Relaxed structures: P21/m V2O5(001) on F-43m BP(111)B

3 cells of V2O5(001) on 8 of BP(111)B, with [100] along [10-1]; the film is strained by +4.2% and +2.5% in the plane and −2.7% along its normal. The learned potential PET-MAD placed the film on the substrate, for up to three pairs of terminations. DFT then relaxed up to 6 Å on each side of the interface, with the rest of the substrate held and the rest of the film rigid, and the same atoms of each slab alone.

The strained slab of P21/m V2O5(001) alone (90 O and 36 V atoms), relaxed in r2SCAN+rVV10:
126
Lattice="6.4021 0 0 0 11.0887 0 0 0 33.6" pbc="T T F"
O 1.939 0.917 6.614
O 1.939 4.614 6.614
O 1.939 8.31 6.614
O 4.159 0.944 7.984
O 4.159 4.64 7.984
O 4.159 8.336 7.983
V 2.353 0.929 8.116
V 2.353 4.625 8.116
V 2.353 8.322 8.116
O 2.29 2.777 8.688
O 2.29 6.474 8.688
O 2.291 10.17 8.688
O 0.357 0.9 8.782
O 0.357 4.596 8.782
O 0.356 8.293 8.783
V 5.246 0.822 9.368
V 5.246 4.518 9.368
V 5.246 8.214 9.367
O 4.944 2.785 9.723
O 4.943 6.481 9.723
O 4.943 10.178 9.723
O 2.883 0.927 10.299
O 2.884 4.624 10.299
O 2.884 8.32 10.299
V 2.57 2.657 10.652
V 2.57 6.354 10.652
V 2.57 10.05 10.652
O 1.054 2.738 11.22
O 1.054 6.435 11.219
O 1.054 10.13 11.219
O 5.531 0.94 11.333
O 5.531 4.637 11.332
O 5.531 8.333 11.332
V 5.464 2.818 11.903
V 5.464 6.514 11.903
V 5.465 10.21 11.903
O 3.667 2.784 12.037
O 3.667 6.48 12.037
O 3.666 10.176 12.037
O 1.867 0.819 13.377
O 5.867 2.849 13.413
O 1.867 4.515 13.377
O 5.867 6.546 13.413
O 1.867 8.211 13.377
O 5.867 10.242 13.413
O 4.06 0.925 14.762
O 4.06 4.622 14.762
O 4.06 8.318 14.762
V 2.271 0.874 14.9
V 2.271 4.57 14.9
V 2.271 8.267 14.9
O 2.209 2.759 15.483
O 2.209 6.455 15.483
O 2.209 10.151 15.483
O 0.261 0.972 15.559
O 0.261 4.668 15.559
O 0.261 8.364 15.559
V 5.165 0.803 16.161
V 5.165 4.499 16.161
V 5.165 8.195 16.161
O 4.871 2.762 16.518
O 4.871 6.458 16.518
O 4.871 10.154 16.518
O 2.84 0.902 17.071
O 2.84 4.598 17.071
O 2.84 8.294 17.071
V 2.541 2.868 17.432
V 2.541 6.564 17.432
V 2.541 10.26 17.432
O 1.044 2.69 18.033
O 1.044 6.386 18.033
O 1.044 10.082 18.033
O 5.499 0.904 18.112
O 5.499 4.6 18.112
O 5.499 8.297 18.112
V 5.435 2.791 18.693
V 5.435 6.487 18.693
V 5.435 10.184 18.693
O 3.644 2.739 18.831
O 3.644 6.435 18.831
O 3.644 10.132 18.831
O 1.829 0.819 20.183
O 5.828 2.849 20.22
O 1.829 4.515 20.183
O 5.828 6.546 20.22
O 1.829 8.211 20.183
O 5.828 10.242 20.22
O 4.022 0.925 21.568
O 4.022 4.622 21.568
O 4.022 8.318 21.568
V 2.244 0.857 21.694
V 2.244 4.553 21.694
V 2.244 8.249 21.694
O 2.165 2.735 22.277
O 2.165 6.432 22.277
O 2.165 10.128 22.277
O 0.248 0.883 22.385
O 0.248 4.58 22.385
O 0.248 8.276 22.385
V 5.139 0.799 22.953
V 5.139 4.496 22.953
V 5.139 8.192 22.953
O 4.838 2.77 23.276
O 4.838 6.466 23.276
O 4.838 10.162 23.276
O 2.726 0.886 23.896
O 2.726 4.582 23.896
O 2.726 8.278 23.896
V 2.428 2.853 24.233
V 2.428 6.549 24.233
V 2.428 10.245 24.233
O 0.925 2.784 24.833
O 0.925 6.48 24.833
O 0.925 10.176 24.833
O 5.401 0.913 24.905
O 5.401 4.609 24.905
O 5.401 8.305 24.905
V 5.329 2.754 25.491
V 5.329 6.451 25.491
V 5.329 10.147 25.491
O 3.534 2.738 25.611
O 3.534 6.434 25.611
O 3.534 10.13 25.611
O 5.732 2.755 26.994
O 5.732 6.451 26.994
O 5.732 10.148 26.994

The interface (72 B, 90 O, 72 P and 36 V atoms), relaxed in r2SCAN+rVV10:
270
Lattice="6.4021 0 0 0 11.0887 0 0 0 60.48" pbc="T T F"
P 1.602 4.63 7.737
P 4.803 10.175 7.737
B 4.812 0.741 9.108
B 0.168 3.811 9.11
B 3.041 3.795 9.11
B 1.611 6.285 9.108
B 6.242 9.34 9.11
B 3.369 9.355 9.11
B 1.608 0.942 9.388
B 4.809 6.486 9.388
P 3.224 1.863 9.592
P 6.396 1.873 9.595
P 4.806 4.618 9.587
P 0.023 7.407 9.592
P 3.195 7.417 9.595
P 1.604 10.162 9.587
P 1.609 4.624 10.107
P 4.81 10.168 10.107
B 6.396 1.842 11.698
B 3.206 1.867 11.695
B 4.808 4.613 11.682
B 0.005 7.411 11.695
B 3.195 7.386 11.698
B 1.607 10.157 11.682
B 1.591 4.623 11.965
B 4.792 10.168 11.965
P 3.176 0.03 12.399
P 1.596 2.757 12.406
P 4.804 2.775 12.358
P 3.227 5.539 12.4
P 6.377 5.574 12.399
P 1.603 8.319 12.358
P 4.797 8.302 12.406
P 0.026 11.084 12.4
B 0 0 14.357
B 3.201 0 14.357
B 1.601 2.772 14.357
B 4.802 2.772 14.357
B 0 5.544 14.357
B 3.201 5.544 14.357
B 1.601 8.316 14.357
B 4.802 8.316 14.357
P 1.601 0.924 15.01
P 4.802 0.924 15.01
P 0 3.696 15.01
P 3.201 3.696 15.01
P 1.601 6.468 15.01
P 4.802 6.468 15.01
P 0 9.241 15.01
P 3.201 9.241 15.01
B 1.601 0.924 16.97
B 4.802 0.924 16.97
B 0 3.696 16.97
B 3.201 3.696 16.97
B 1.601 6.468 16.97
B 4.802 6.468 16.97
B 0 9.241 16.97
B 3.201 9.241 16.97
P 0 1.848 17.624
P 3.201 1.848 17.624
P 1.601 4.62 17.624
P 4.802 4.62 17.624
P 0 7.393 17.624
P 3.201 7.393 17.624
P 1.601 10.165 17.624
P 4.802 10.165 17.624
B 0 1.848 19.584
B 3.201 1.848 19.584
B 1.601 4.62 19.584
B 4.802 4.62 19.584
B 0 7.393 19.584
B 3.201 7.393 19.584
B 1.601 10.165 19.584
B 4.802 10.165 19.584
P 0 0 20.237
P 3.201 0 20.237
P 1.601 2.772 20.237
P 4.802 2.772 20.237
P 0 5.544 20.237
P 3.201 5.544 20.237
P 1.601 8.316 20.237
P 4.802 8.316 20.237
B 0 0 22.198
B 3.201 0 22.198
B 1.601 2.772 22.198
B 4.802 2.772 22.198
B 0 5.544 22.198
B 3.201 5.544 22.198
B 1.601 8.316 22.198
B 4.802 8.316 22.198
P 1.601 0.924 22.851
P 4.802 0.924 22.851
P 0 3.696 22.851
P 3.201 3.696 22.851
P 1.601 6.468 22.851
P 4.802 6.468 22.851
P 0 9.241 22.851
P 3.201 9.241 22.851
B 1.601 0.924 24.811
B 4.802 0.924 24.811
B 0 3.696 24.811
B 3.201 3.696 24.811
B 1.601 6.468 24.811
B 4.802 6.468 24.811
B 0 9.241 24.811
B 3.201 9.241 24.811
P 0 1.848 25.465
P 3.201 1.848 25.465
P 1.601 4.62 25.465
P 4.802 4.62 25.465
P 0 7.393 25.465
P 3.201 7.393 25.465
P 1.601 10.165 25.465
P 4.802 10.165 25.465
B 0.002 1.848 27.443
B 3.191 1.851 27.388
B 0.011 7.39 27.371
B 3.201 7.388 27.447
B 1.587 10.147 27.444
B 4.802 10.166 27.427
B 1.612 4.632 27.472
B 4.809 4.623 27.459
P 4.821 8.312 28.046
P 3.191 0.001 28.056
P 1.601 2.772 28.101
P 4.791 2.755 28.087
P 0.002 5.569 28.109
P 3.224 5.551 28.129
P 1.589 8.294 28.112
P 6.397 11.086 28.077
B 3.149 0.461 29.927
B 5.288 8.119 29.889
B 2.079 2.442 29.973
B 4.346 2.501 29.965
B 0.059 6.081 29.995
B 1.098 7.985 29.985
B 0.018 11.044 30.01
B 3.202 5.551 30.089
P 4.829 0.812 30.729
P 3.211 3.722 30.794
P 4.779 6.524 30.768
P 1.551 0.844 30.857
P 6.39 9.283 30.872
P 1.659 6.416 30.954
O 4.811 0.611 32.291
O 4.782 6.899 32.305
O 5.078 4.007 32.351
O 0.694 0.165 33.641
O 0.681 7.498 33.636
O 0.782 3.834 33.756
V 5.387 3.855 33.907
V 5.413 7.478 33.925
V 5.421 0.161 33.958
O 5.274 9.397 34.302
O 3.327 0.131 34.48
O 5.322 2.016 34.453
O 3.392 3.834 34.481
O 5.327 5.664 34.491
O 3.327 7.549 34.465
V 1.852 0.136 35.118
V 1.892 3.833 35.116
V 1.853 7.533 35.112
O 1.56 1.975 35.431
O 1.562 5.692 35.429
O 1.491 9.376 35.363
O 5.801 7.547 35.848
O 5.811 0.141 35.861
O 5.851 3.848 36.07
V 5.566 9.387 36.339
V 5.556 2.05 36.405
V 5.56 5.656 36.426
O 4.041 9.39 36.929
O 4.027 1.992 36.971
O 4.028 5.706 36.988
O 2.131 7.55 37.045
O 2.126 0.107 37.053
O 2.096 3.831 37.09
V 2.104 1.961 37.622
V 2.116 5.662 37.62
V 2.135 9.357 37.614
O 0.249 1.923 37.728
O 0.256 5.773 37.738
O 0.233 9.38 37.664
O 4.846 0.252 39.106
O 2.443 1.917 39.143
O 4.846 3.948 39.106
O 2.443 5.614 39.143
O 4.846 7.644 39.106
O 2.443 9.31 39.143
O 0.636 0.145 40.491
O 0.636 3.842 40.491
O 0.636 7.538 40.491
V 5.249 0.197 40.629
V 5.249 3.893 40.629
V 5.249 7.589 40.629
O 5.187 2.008 41.212
O 5.187 5.704 41.212
O 5.187 9.401 41.212
O 3.24 0.099 41.288
O 3.24 3.795 41.288
O 3.24 7.491 41.288
V 1.741 0.268 41.89
V 1.741 3.964 41.89
V 1.741 7.661 41.89
O 1.447 2.005 42.247
O 1.447 5.701 42.247
O 1.447 9.398 42.247
O 5.818 0.169 42.801
O 5.818 3.865 42.801
O 5.818 7.561 42.801
V 5.52 1.899 43.162
V 5.52 5.596 43.162
V 5.52 9.292 43.162
O 2.075 0.167 43.841
O 4.023 2.077 43.763
O 2.075 3.863 43.841
O 4.023 5.773 43.763
O 2.075 7.559 43.841
O 4.023 9.469 43.763
V 2.011 1.976 44.422
V 2.011 5.672 44.422
V 2.011 9.368 44.422
O 0.221 2.028 44.561
O 0.221 5.724 44.561
O 0.221 9.42 44.561
O 4.808 0.252 45.913
O 2.405 1.917 45.949
O 4.808 3.948 45.913
O 2.405 5.614 45.949
O 4.808 7.644 45.913
O 2.405 9.31 45.949
O 0.598 0.145 47.297
O 0.598 3.842 47.297
O 0.598 7.538 47.297
V 5.222 0.214 47.423
V 5.222 3.91 47.423
V 5.222 7.606 47.423
O 5.143 2.032 48.006
O 5.143 5.728 48.006
O 5.143 9.424 48.006
O 3.226 0.187 48.115
O 3.226 3.884 48.115
O 3.226 7.58 48.115
V 1.715 0.271 48.683
V 1.715 3.967 48.683
V 1.715 7.664 48.683
O 1.415 1.997 49.006
O 1.415 5.693 49.006
O 1.415 9.389 49.006
O 5.705 0.185 49.626
O 5.705 3.881 49.626
O 5.705 7.577 49.626
V 5.406 1.914 49.962
V 5.406 5.61 49.962
V 5.406 9.307 49.962
O 1.977 0.158 50.635
O 3.903 1.983 50.563
O 1.977 3.854 50.635
O 3.903 5.679 50.563
O 1.977 7.55 50.635
O 3.903 9.376 50.563
V 1.905 2.012 51.221
V 1.905 5.709 51.221
V 1.905 9.405 51.221
O 0.11 2.029 51.341
O 0.11 5.725 51.341
O 0.11 9.422 51.341
O 2.308 2.012 52.724
O 2.308 5.708 52.724
O 2.308 9.404 52.724
